Relaxed surfaces of LiNaSb2Ca4O2 (Pmm2)

Miller indices refer to the conventional cell with roughly a = 4.3 Å, b = 4.8 Å, c = 10.4 Å. A slab's termination, or an adsorbate's site, needn't be the most stable one. Unless it was free, the lattice is the bulk crystal's, which may come from another functional.

A (001) slab (4 Ca, 1 Li, 1 Na, 2 O and 2 Sb atoms), relaxed in r2SCAN+rVV10 with the first 4 atoms held:
10
Lattice="4.4091 0 0 0 4.6557 0 0 0 23.4415" pbc="T T F"
Li 0 0 9.992
Na 2.205 2.328 10.044
Sb 0 2.328 12.126
Ca 2.205 0 12.533
Ca 0 2.328 7.452
Sb 2.205 0 8.023
O 2.205 0 14.772
Ca 2.205 2.328 15.051
Ca 0 0 15.5
O 0 2.328 15.797

A (001) slab (4 Ca, 1 Li, 1 Na, 2 O and 2 Sb atoms), relaxed in r2SCAN+rVV10 with the first 4 atoms held:
10
Lattice="4.4091 0 0 0 4.6557 0 0 0 23.4295" pbc="T T F"
Ca 0 2.328 10.897
Sb 2.205 0 11.397
Li 0 0 13.379
Na 2.205 2.328 13.43
O 2.205 0 7.644
Ca 2.205 2.328 7.951
Ca 0 0 8.375
O 0 2.328 8.661
Sb 0 2.328 15.481
Ca 2.205 0 16.012

A (102) slab (16 Ca, 4 Li, 4 Na, 8 O and 8 Sb atoms), relaxed in r2SCAN+rVV10 with the first 20 atoms held:
40
Lattice="4.6557 0 0 0 13.7932 0 0 0 27.0653" pbc="T T F"
Ca 0 11.491 10.9
Li 0 8.128 10.971
Ca 0 1.429 11.136
O 2.328 1.72 11.378
Sb 0 5.195 11.399
Sb 2.328 9.768 12.335
O 0 13.18 12.305
Ca 2.328 13.441 12.522
Na 2.328 6.758 12.699
Ca 2.328 3.4 12.775
Ca 0 8.672 14.291
Li 0 5.309 14.362
Ca 0 12.404 14.526
Sb 0 2.376 14.79
O 2.328 12.695 14.768
Sb 2.328 6.949 15.725
O 0 10.361 15.695
Ca 2.328 10.622 15.912
Na 2.328 3.939 16.09
Ca 2.328 0.582 16.165
Li 0 10.708 7.474
Ca 0 0.449 7.612
Ca 0 4.512 8.027
Sb 0 8.066 8.126
O 2.328 4.477 8.193
Sb 2.328 12.681 8.735
O 0 2.235 8.801
Na 2.328 9.607 9.109
Ca 2.328 2.562 9.25
Ca 2.328 6.352 9.355
Ca 0 5.725 17.759
Ca 0 9.476 17.802
Li 0 2.614 18.235
O 2.328 9.83 18.255
Sb 0 13.249 18.33
O 0 7.601 18.92
Sb 2.328 4.058 19.07
Ca 2.328 7.554 19.092
Ca 2.328 11.63 19.393
Na 2.328 1.297 19.983

A (112) slab (16 Ca, 4 Li, 4 Na, 8 O and 8 Sb atoms), relaxed in r2SCAN+rVV10 with the first 18 atoms held:
40
Lattice="6.4121 0 0 -0.3486 12.389 0 0 0 25.3616" pbc="T T F"
Sb 1.69 10.048 11.024
Ca 3.555 1.006 11.175
Ca 4.896 10.397 11.235
Na 0.174 7.438 11.319
Li 3.38 7.395 11.292
Ca 0.349 1.42 11.425
Ca 5.071 4.442 11.38
Sb 1.864 4.871 11.638
O 4.896 12.278 12.37
O 2.039 0.917 12.991
Sb 5.071 8.394 13.765
Ca 0.174 11.741 13.916
Li 0.349 5.74 14.033
Ca 1.864 8.743 13.976
Ca 2.039 2.788 14.12
Na 3.555 5.784 14.059
Ca 3.38 12.155 14.166
Sb 5.245 3.216 14.379
O 1.43 3.927 7.875
Na 3.312 9.132 8.105
Sb 4.843 11.799 8.242
Ca 0.013 2.43 8.438
Ca 1.368 5.902 8.482
Ca 1.599 11.984 8.58
Li 6.147 9.189 8.652
Sb 4.739 6.631 8.881
Ca 3.103 3.235 8.989
O 1.822 1.484 9.643
O 5.018 2.589 10.255
O 1.922 10.601 15.089
O 5.161 11.747 15.718
Ca 3.839 10.027 16.434
Li 3.596 4.01 16.541
Sb 2.203 6.553 16.619
Ca 5.456 1.282 16.75
Ca 5.547 7.277 16.856
Ca 0.529 10.756 16.918
Sb 2.269 1.363 17.157
O 5.523 9.264 17.472
Na 1.221 4.089 18.174

A (012) slab (12 Ca, 3 Li, 3 Na, 6 O and 6 Sb atoms), relaxed in r2SCAN+rVV10 with the first 10 atoms held:
30
Lattice="4.4091 0 0 0 14.1136 0 0 0 24.086" pbc="T T F"
Ca 2.205 0.82 11.009
Ca 2.205 4.261 11.085
Na 2.205 7.668 11.192
O 0 0.171 11.578
Sb 2.205 10.731 11.6
O 2.205 2.61 12.534
Sb 0 6.103 12.566
Li 0 9.242 12.908
Ca 0 12.643 13.019
Ca 0 1.992 13.077
Na 2.205 4.809 7.321
Ca 2.205 1.224 7.676
Ca 2.205 11.373 7.853
Sb 2.205 7.66 8.165
O 0 11.282 8.252
O 2.205 13.597 8.923
Sb 0 2.956 8.973
Li 0 6.205 9.187
Ca 0 9.476 9.507
Ca 0 13.009 9.62
Ca 2.205 3.886 14.486
Ca 2.205 7.395 14.575
Na 2.205 10.78 14.765
O 0 3.257 15.2
Sb 2.205 13.881 15.199
O 2.205 5.603 15.87
Sb 0 9.211 15.923
Ca 0 5.501 16.246
Ca 0 1.506 16.44
Li 0 12.017 16.446

A (010) slab (24 Ca, 6 Li, 6 Na, 12 O and 12 Sb atoms), relaxed in r2SCAN+rVV10 with the first 30 atoms held:
60
Lattice="4.4091 0 0 0 21.2126 0 0 0 28.987" pbc="T T F"
Ca 0 2.519 12.166
O 0 4.703 12.166
Ca 2.205 5.566 12.166
Sb 0 8.509 12.166
Na 2.205 10.591 12.166
Ca 0 13.125 12.166
O 0 15.31 12.166
Ca 2.205 16.172 12.166
Sb 0 19.116 12.166
Na 2.205 21.198 12.166
Li 0 0.036 14.494
Sb 2.205 2.018 14.494
Ca 0 5.082 14.494
O 2.205 5.905 14.494
Ca 2.205 8.102 14.494
Li 0 10.642 14.494
Sb 2.205 12.624 14.494
Ca 0 15.688 14.494
O 2.205 16.511 14.494
Ca 2.205 18.708 14.494
Ca 0 2.519 16.821
O 0 4.703 16.821
Ca 2.205 5.566 16.821
Sb 0 8.509 16.821
Na 2.205 10.591 16.821
Ca 0 13.125 16.821
O 0 15.31 16.821
Ca 2.205 16.172 16.821
Sb 0 19.116 16.821
Na 2.205 21.198 16.821
Na 2.205 10.72 7.094
Ca 2.205 5.968 7.595
Sb 0 8.577 7.602
O 0 4.839 7.814
Ca 0 2.752 7.927
Li 0 11.074 9.335
Sb 2.205 1.707 9.736
Sb 2.205 12.694 9.821
Ca 0 15.425 9.82
Ca 0 5.675 9.924
O 2.205 6.162 9.885
Ca 2.205 8.432 9.901
O 2.205 16.509 9.941
Ca 2.205 18.601 9.884
Li 0 0.023 9.956
O 2.205 5.903 19.046
Li 0 10.63 19.031
Ca 2.205 7.995 19.103
Ca 0 16.282 19.063
O 2.205 16.768 19.102
Ca 2.205 19.039 19.086
Sb 2.205 2.088 19.166
Ca 0 4.819 19.167
Sb 2.205 12.313 19.251
Li 0 0.468 19.652
Ca 0 13.358 21.06
O 0 15.446 21.173
Ca 2.205 16.574 21.392
Sb 0 19.183 21.385
Na 2.205 0.114 21.893
